Relaxed structures: Fm-3m LuN(100) on Fddd RuAl2(001)

5 cells of LuN(100) on 3 of RuAl2(001), with [001] along [100]; the film is strained by +1.3% and −0.4% in the plane and +0.1% along its normal. The learned potential PET-MAD placed the film on the substrate, for up to three pairs of terminations. DFT then relaxed up to 6 Å on each side of the interface, with the rest of the substrate held and the rest of the film rigid, and the same atoms of each slab alone.

The interface (66 Al, 50 Lu, 50 N and 33 Ru atoms), relaxed in r2SCAN+rVV10:
199
Lattice="-2.3885 4.0471 0 -9.0918 -8.0941 0 0 0 60.48" pbc="T T F"
Al -10.35 -4.707 7.37
Al -5.727 -4.707 7.37
Al -7.994 -3.393 7.373
Al -3.492 -0.66 7.37
Al -5.76 0.654 7.373
Al -1.137 0.654 7.373
Ru -7.975 -6.074 7.572
Ru -5.74 -2.027 7.572
Ru -3.506 2.02 7.572
Al -9.128 -5.375 9.637
Al -9.221 -2.726 9.639
Al -4.598 -2.726 9.639
Al -6.893 -1.328 9.637
Al -2.271 -1.328 9.637
Al -2.363 1.321 9.639
Ru -6.86 -4.051 9.716
Ru -4.625 -0.004 9.716
Ru -2.391 4.043 9.716
Al -9.149 -6.76 11.844
Al -6.802 -5.385 11.844
Al -6.915 -2.713 11.844
Al -4.567 -1.338 11.844
Al -4.68 1.334 11.844
Al -2.333 2.709 11.844
Ru -9.17 -4.049 11.874
Ru -6.936 -0.002 11.874
Ru -2.313 -0.002 11.874
Al -8.029 -4.739 14.035
Al -10.309 -3.356 14.035
Al -5.686 -3.356 14.035
Ru -8.052 -2.023 14.035
Ru -3.429 -2.023 14.035
Al -5.795 -0.692 14.035
Al -1.172 -0.692 14.035
Al -3.451 0.691 14.035
Ru -1.194 2.023 14.035
Ru -7.975 -6.071 16.228
Al -10.341 -4.739 16.228
Al -5.718 -4.739 16.228
Al -7.997 -3.356 16.228
Ru -5.74 -2.023 16.228
Al -3.483 -0.692 16.228
Al -5.763 0.692 16.228
Al -1.14 0.692 16.228
Ru -3.506 2.023 16.228
Al -9.114 -5.379 18.421
Ru -6.857 -4.047 18.421
Al -9.223 -2.715 18.421
Al -4.6 -2.715 18.421
Al -6.88 -1.332 18.421
Al -2.257 -1.332 18.421
Ru -4.623 0 18.421
Ru 0 0 18.421
Al -2.366 1.332 18.421
Al -9.146 -6.762 20.614
Al -6.803 -5.379 20.614
Ru -9.169 -4.047 20.614
Ru -4.546 -4.047 20.614
Al -6.912 -2.715 20.614
Al -4.569 -1.332 20.614
Ru -2.312 0 20.614
Al -4.677 1.332 20.614
Al -2.334 2.715 20.614
Al -8.029 -4.739 22.807
Al -10.309 -3.356 22.807
Al -5.686 -3.356 22.807
Ru -8.052 -2.023 22.807
Ru -3.429 -2.023 22.807
Al -5.795 -0.692 22.807
Al -1.172 -0.692 22.807
Al -3.451 0.691 22.807
Ru -1.194 2.023 22.807
Ru -7.963 -6.064 25.001
Al -5.735 -4.742 24.968
Al -7.977 -3.352 24.967
Ru -5.75 -2.029 25.001
Al -3.519 -0.675 24.979
Al -1.104 0.675 24.98
Ru -3.506 2.024 24.979
Al -10.285 -4.757 25.055
Al -5.817 0.71 25.055
Al -9.204 -2.798 27.138
Al -2.248 -1.33 27.122
Al -6.899 -1.249 27.139
Al -2.374 1.335 27.124
Ru -11.429 -4.014 27.172
Ru -6.856 -4.045 27.176
Ru -4.674 -0.033 27.173
Al -9.129 -5.468 27.396
Al -4.585 -2.626 27.399
Al -6.917 -5.403 29.231
Al -6.8 -2.689 29.236
Ru -2.31 0.002 29.185
Al -4.629 1.312 29.292
Al -2.381 2.738 29.297
Ru -9.095 -3.939 29.584
Ru -7.015 -0.107 29.595
Al -9.26 -6.838 30.063
Al -4.445 -1.25 30.064
Lu -2.302 0.006 32.001
N -9.316 -6.855 32.078
Lu -7.276 -5.656 32.063
Lu -10.555 -4.863 32.122
N -5.18 -4.42 32.058
N -8.516 -3.663 32.058
Lu -6.421 -2.427 32.066
N -4.385 -1.229 32.079
Lu -5.53 0.828 32.121
N -3.495 2.031 32.224
Lu -9.351 -6.882 34.4
N -7.273 -5.657 34.364
N -10.513 -4.838 34.403
Lu -5.221 -4.445 34.385
Lu -8.481 -3.64 34.385
N -6.427 -2.428 34.365
Lu -4.35 -1.203 34.4
N -2.305 0.005 34.421
N -5.576 0.802 34.401
Lu -3.499 2.028 34.416
N -9.344 -6.878 36.744
Lu -7.286 -5.664 36.744
Lu -10.538 -4.855 36.744
N -5.229 -4.45 36.744
N -8.481 -3.64 36.744
Lu -6.423 -2.426 36.744
N -4.366 -1.212 36.744
Lu -2.309 0.002 36.744
Lu -5.56 0.811 36.744
N -3.503 2.025 36.744
Lu -9.344 -6.878 39.104
N -7.286 -5.664 39.104
N -10.538 -4.855 39.104
Lu -5.229 -4.45 39.104
Lu -8.481 -3.64 39.104
N -6.423 -2.426 39.104
Lu -4.366 -1.212 39.104
N -2.309 0.002 39.104
N -5.56 0.811 39.104
Lu -3.503 2.025 39.104
N -9.344 -6.878 41.465
Lu -7.286 -5.664 41.465
Lu -10.538 -4.855 41.465
N -5.229 -4.45 41.465
N -8.481 -3.64 41.465
Lu -6.423 -2.426 41.465
N -4.366 -1.212 41.465
Lu -2.309 0.002 41.465
Lu -5.56 0.811 41.465
N -3.503 2.025 41.465
Lu -9.344 -6.878 43.825
N -7.286 -5.664 43.825
N -10.538 -4.855 43.825
Lu -5.229 -4.45 43.825
Lu -8.481 -3.64 43.825
N -6.423 -2.426 43.825
Lu -4.366 -1.212 43.825
N -2.309 0.002 43.825
N -5.56 0.811 43.825
Lu -3.503 2.025 43.825
N -9.344 -6.878 46.185
Lu -7.286 -5.664 46.185
Lu -10.538 -4.855 46.185
N -5.229 -4.45 46.185
N -8.481 -3.64 46.185
Lu -6.423 -2.426 46.185
N -4.366 -1.212 46.185
Lu -2.309 0.002 46.185
Lu -5.56 0.811 46.185
N -3.503 2.025 46.185
Lu -9.344 -6.878 48.546
N -7.286 -5.664 48.546
N -10.538 -4.855 48.546
Lu -5.229 -4.45 48.546
Lu -8.481 -3.64 48.546
N -6.423 -2.426 48.546
Lu -4.366 -1.212 48.546
N -2.309 0.002 48.546
N -5.56 0.811 48.546
Lu -3.503 2.025 48.546
N -9.344 -6.876 50.902
Lu -7.284 -5.664 50.883
Lu -10.536 -4.854 50.883
N -5.23 -4.448 50.902
N -8.482 -3.638 50.902
Lu -6.421 -2.426 50.883
N -4.367 -1.21 50.902
Lu -2.307 0.002 50.883
Lu -5.558 0.812 50.883
N -3.504 2.028 50.902
Lu -9.343 -6.877 53.179
N -7.286 -5.663 53.18
N -10.538 -4.854 53.18
Lu -5.228 -4.449 53.179
Lu -8.48 -3.639 53.179
N -6.423 -2.425 53.18
Lu -4.365 -1.211 53.179
N -2.309 0.003 53.18
N -5.56 0.812 53.18
Lu -3.502 2.027 53.179

The strained slab of Fm-3m LuN(100) alone (50 Lu and 50 N atoms), relaxed in r2SCAN+rVV10:
100
Lattice="-2.3885 4.0471 0 -9.0918 -8.0941 0 0 0 34.56" pbc="T T F"
Lu -7.274 -5.655 6.742
Lu -10.526 -4.845 6.742
Lu -6.411 -2.417 6.742
Lu -2.297 0.011 6.742
Lu -5.548 0.82 6.742
N -9.332 -6.869 6.765
N -5.217 -4.44 6.765
N -8.469 -3.631 6.765
N -4.354 -1.203 6.765
N -3.491 2.035 6.765
Lu -9.332 -6.869 9.032
N -7.274 -5.654 9.018
N -10.526 -4.845 9.018
Lu -5.217 -4.441 9.032
Lu -8.469 -3.632 9.032
N -6.411 -2.417 9.018
Lu -4.354 -1.204 9.032
N -2.297 0.011 9.018
N -5.548 0.821 9.018
Lu -3.491 2.034 9.032
N -9.332 -6.869 11.38
Lu -7.274 -5.655 11.38
Lu -10.526 -4.845 11.38
N -5.217 -4.441 11.38
N -8.469 -3.631 11.38
Lu -6.412 -2.417 11.38
N -4.354 -1.203 11.38
Lu -2.297 0.011 11.38
Lu -5.548 0.82 11.38
N -3.491 2.035 11.38
Lu -9.332 -6.869 13.74
N -7.274 -5.655 13.74
N -10.526 -4.845 13.74
Lu -5.217 -4.441 13.74
Lu -8.469 -3.631 13.74
N -6.412 -2.417 13.74
Lu -4.354 -1.203 13.74
N -2.297 0.011 13.74
N -5.548 0.82 13.74
Lu -3.491 2.035 13.74
N -9.332 -6.869 16.101
Lu -7.274 -5.655 16.101
Lu -10.526 -4.845 16.101
N -5.217 -4.441 16.101
N -8.469 -3.631 16.101
Lu -6.412 -2.417 16.101
N -4.354 -1.203 16.101
Lu -2.297 0.011 16.101
Lu -5.548 0.82 16.101
N -3.491 2.035 16.101
Lu -9.332 -6.869 18.461
N -7.274 -5.655 18.461
N -10.526 -4.845 18.461
Lu -5.217 -4.441 18.461
Lu -8.469 -3.631 18.461
N -6.412 -2.417 18.461
Lu -4.354 -1.203 18.461
N -2.297 0.011 18.461
N -5.548 0.82 18.461
Lu -3.491 2.035 18.461
N -9.332 -6.869 20.821
Lu -7.274 -5.655 20.821
Lu -10.526 -4.845 20.821
N -5.217 -4.441 20.821
N -8.469 -3.631 20.821
Lu -6.412 -2.417 20.821
N -4.354 -1.203 20.821
Lu -2.297 0.011 20.821
Lu -5.548 0.82 20.821
N -3.491 2.035 20.821
Lu -9.332 -6.869 23.181
N -7.274 -5.655 23.181
N -10.526 -4.845 23.181
Lu -5.217 -4.441 23.181
Lu -8.469 -3.631 23.181
N -6.412 -2.417 23.181
Lu -4.354 -1.203 23.181
N -2.297 0.011 23.181
N -5.548 0.82 23.181
Lu -3.491 2.035 23.181
N -9.332 -6.867 25.538
Lu -7.272 -5.654 25.519
Lu -10.524 -4.845 25.519
N -5.218 -4.439 25.538
N -8.47 -3.629 25.538
Lu -6.409 -2.417 25.519
N -4.355 -1.201 25.538
Lu -2.295 0.011 25.519
Lu -5.546 0.821 25.519
N -3.492 2.037 25.538
Lu -9.331 -6.868 27.815
N -7.274 -5.654 27.816
N -10.526 -4.844 27.816
Lu -5.216 -4.439 27.815
Lu -8.468 -3.63 27.815
N -6.411 -2.416 27.816
Lu -4.354 -1.202 27.815
N -2.297 0.012 27.816
N -5.549 0.821 27.816
Lu -3.49 2.036 27.815
